Relaxed structures: P63/mmc Ti(0001) on I4/mmm Ba4Sb2O(001)

15 cells of Ti(0001) on 4 of Ba4Sb2O(001), with [25-70] along [010]; the film is strained by +1.4% and −2.4% in the plane and +0.3% along its normal. The learned potential PET-MAD placed the film on the substrate, for up to three pairs of terminations. DFT then relaxed up to 6 Å on each side of the interface, with the rest of the substrate held and the rest of the film rigid, and the same atoms of each slab alone.

The interface (Ba48O12Sb24Ti75), relaxed in r2SCAN+rVV10:
159
Lattice="10.5025 0 0 0 10.5025 0 0 0 50.4" pbc="T T F"
Ba 0 0.003 7.29
Ba 5.251 0.003 7.29
Ba 0 5.254 7.29
Ba 5.251 5.254 7.29
Sb 2.627 2.626 7.857
Sb 7.878 2.626 7.857
Sb 2.627 7.878 7.857
Sb 7.878 7.878 7.857
O 0.005 0.003 9.926
O 5.257 0.003 9.926
O 0.005 5.254 9.926
O 5.257 5.254 9.926
Ba 2.623 0 10.274
Ba 7.874 0 10.274
Ba 0.003 2.629 10.277
Ba 5.254 2.629 10.277
Ba 2.623 5.251 10.274
Ba 7.874 5.251 10.274
Ba 0.003 7.88 10.277
Ba 5.254 7.88 10.277
Sb 2.626 2.626 12.911
Sb 7.877 2.626 12.911
Sb 2.626 7.877 12.911
Sb 7.877 7.877 12.911
Ba 0 0 13.511
Ba 5.251 0 13.511
Ba 0 5.251 13.511
Ba 5.251 5.251 13.511
Ba 2.626 2.626 16.41
Ba 7.877 2.626 16.41
Ba 2.626 7.877 16.41
Ba 7.877 7.877 16.41
Sb 0 0 17.01
Sb 5.251 0 17.01
Sb 0 5.251 17.01
Sb 5.251 5.251 17.01
Ba 2.626 0 19.518
Ba 7.877 0 19.518
Ba 0 2.626 19.518
O 2.626 2.626 19.518
Ba 5.251 2.626 19.518
O 7.877 2.626 19.518
Ba 2.626 5.251 19.518
Ba 7.877 5.251 19.518
Ba 0 7.877 19.518
O 2.626 7.877 19.518
Ba 5.251 7.877 19.518
O 7.877 7.877 19.518
Sb 0 0 22.027
Sb 5.251 0 22.027
Sb 0 5.251 22.027
Sb 5.251 5.251 22.027
Ba 2.626 2.626 22.627
Ba 7.877 2.626 22.627
Ba 2.626 7.877 22.627
Ba 7.877 7.877 22.627
Ba 0 0 25.526
Ba 5.251 0 25.526
Ba 0 5.251 25.526
Ba 5.251 5.251 25.526
Sb 2.626 2.626 26.126
Sb 7.877 2.626 26.126
Sb 2.626 7.877 26.126
Sb 7.877 7.877 26.126
O 5.24 0.01 28.328
O 5.29 5.216 28.286
O 10.475 5.279 28.295
O 0.001 10.492 28.32
Ba 2.624 0.006 28.379
Ba 2.632 5.248 28.544
Ba 7.881 5.255 28.534
Ba 0.004 7.885 28.536
Ba 5.242 2.614 28.552
Ba 10.481 2.653 28.626
Ba 5.272 7.852 28.613
Ba 7.873 0.006 28.693
Sb 2.427 2.963 31.245
Ba 0.43 0.011 31.332
Sb 2.895 7.489 31.259
Sb 8.066 2.412 31.419
Ba 5.472 4.895 31.385
Ba 10.365 5.604 31.392
Sb 7.736 8.054 31.369
Ba 4.772 10.475 31.363
Ti 2.719 5.295 33.702
Ti 0.628 3.075 33.787
Ti 4.742 7.432 33.803
Ti 1.917 8.031 33.849
Ti 6.183 1.825 33.922
Ti 3.443 2.421 33.875
Ti 8.289 3.93 33.901
Ti 7.65 6.63 33.896
Ti 9.675 8.73 33.947
Ti 6.94 9.446 33.896
Ti 9.006 1.036 34
Ti 1.221 0.299 34.165
Ti 5.47 4.64 34.248
Ti 4.239 10.235 34.209
Ti 10.39 5.858 34.255
Ti 7.332 0.53 36.148
Ti 9.569 2.701 36.105
Ti 3.199 6.803 36.071
Ti 1.827 1.926 36.166
Ti 6.787 3.296 36.204
Ti 3.821 4.036 36.205
Ti 1.17 4.676 36.17
Ti 6.019 6.248 36.215
Ti 0.431 7.611 36.217
Ti 8.146 8.225 36.167
Ti 5.353 8.911 36.216
Ti 2.505 9.568 36.197
Ti 4.637 1.361 36.251
Ti 8.703 5.413 36.259
Ti 10.137 10.323 36.27
Ti 1.283 0.368 38.531
Ti 8.985 1.068 38.531
Ti 6.184 1.768 38.531
Ti 3.384 2.468 38.531
Ti 0.583 3.168 38.531
Ti 8.285 3.869 38.531
Ti 5.484 4.569 38.531
Ti 2.683 5.269 38.531
Ti 10.385 5.969 38.531
Ti 7.585 6.669 38.531
Ti 4.784 7.369 38.531
Ti 1.983 8.069 38.531
Ti 9.685 8.77 38.531
Ti 6.884 9.47 38.531
Ti 4.084 10.17 38.531
Ti 7.404 0.545 40.897
Ti 4.604 1.245 40.897
Ti 1.803 1.945 40.897
Ti 9.505 2.645 40.897
Ti 6.704 3.345 40.897
Ti 3.904 4.045 40.897
Ti 1.103 4.746 40.897
Ti 8.805 5.446 40.897
Ti 6.004 6.146 40.897
Ti 3.203 6.846 40.897
Ti 0.403 7.546 40.897
Ti 8.104 8.246 40.897
Ti 5.304 8.947 40.897
Ti 2.503 9.647 40.897
Ti 10.205 10.347 40.897
Ti 1.296 0.347 43.074
Ti 8.997 1.047 43.074
Ti 6.197 1.747 43.074
Ti 3.396 2.447 43.074
Ti 0.595 3.147 43.074
Ti 8.297 3.847 43.074
Ti 5.497 4.548 43.074
Ti 2.696 5.248 43.074
Ti 10.398 5.948 43.074
Ti 7.597 6.648 43.074
Ti 4.796 7.348 43.074
Ti 1.996 8.048 43.074
Ti 9.697 8.749 43.074
Ti 6.897 9.449 43.074
Ti 4.096 10.149 43.074

The strained slab of P63/mmc Ti(0001) alone (Ti75), relaxed in r2SCAN+rVV10:
75
Lattice="10.5025 0 0 0 10.5025 0 0 0 22.4" pbc="T T F"
Ti 1.334 0.327 6.685
Ti 9.037 1.027 6.684
Ti 6.236 1.727 6.684
Ti 3.436 2.428 6.686
Ti 0.634 3.127 6.683
Ti 8.338 3.83 6.685
Ti 5.535 4.528 6.681
Ti 2.736 5.229 6.684
Ti 10.437 5.928 6.684
Ti 7.637 6.628 6.684
Ti 4.833 7.328 6.685
Ti 2.038 8.029 6.684
Ti 9.736 8.73 6.685
Ti 6.935 9.429 6.687
Ti 4.135 10.13 6.682
Ti 7.454 0.512 8.837
Ti 4.653 1.21 8.836
Ti 1.851 1.912 8.836
Ti 9.553 2.612 8.836
Ti 6.752 3.312 8.835
Ti 3.953 4.014 8.837
Ti 1.152 4.711 8.835
Ti 8.854 5.413 8.837
Ti 6.053 6.112 8.835
Ti 3.251 6.812 8.839
Ti 0.452 7.513 8.835
Ti 8.153 8.212 8.837
Ti 5.35 8.913 8.836
Ti 2.552 9.614 8.836
Ti 10.253 10.314 8.837
Ti 1.329 0.334 11.2
Ti 9.031 1.035 11.2
Ti 6.231 1.735 11.2
Ti 3.43 2.435 11.2
Ti 0.629 3.135 11.2
Ti 8.331 3.835 11.2
Ti 5.53 4.535 11.2
Ti 2.73 5.236 11.2
Ti 10.431 5.936 11.2
Ti 7.631 6.636 11.2
Ti 4.83 7.336 11.2
Ti 2.03 8.036 11.2
Ti 9.731 8.736 11.2
Ti 6.931 9.437 11.2
Ti 4.13 10.137 11.2
Ti 7.451 0.511 13.566
Ti 4.65 1.212 13.566
Ti 1.849 1.912 13.566
Ti 9.551 2.612 13.566
Ti 6.75 3.312 13.566
Ti 3.95 4.012 13.566
Ti 1.149 4.712 13.566
Ti 8.851 5.412 13.566
Ti 6.05 6.113 13.566
Ti 3.25 6.813 13.566
Ti 0.449 7.513 13.566
Ti 8.151 8.213 13.566
Ti 5.35 8.913 13.566
Ti 2.549 9.614 13.566
Ti 10.251 10.314 13.566
Ti 1.342 0.313 15.743
Ti 9.044 1.013 15.743
Ti 6.243 1.714 15.743
Ti 3.442 2.414 15.743
Ti 0.642 3.114 15.743
Ti 8.344 3.814 15.743
Ti 5.543 4.514 15.743
Ti 2.742 5.214 15.743
Ti 10.444 5.915 15.743
Ti 7.643 6.615 15.743
Ti 4.843 7.315 15.743
Ti 2.042 8.015 15.743
Ti 9.744 8.715 15.743
Ti 6.943 9.415 15.743
Ti 4.143 10.116 15.743
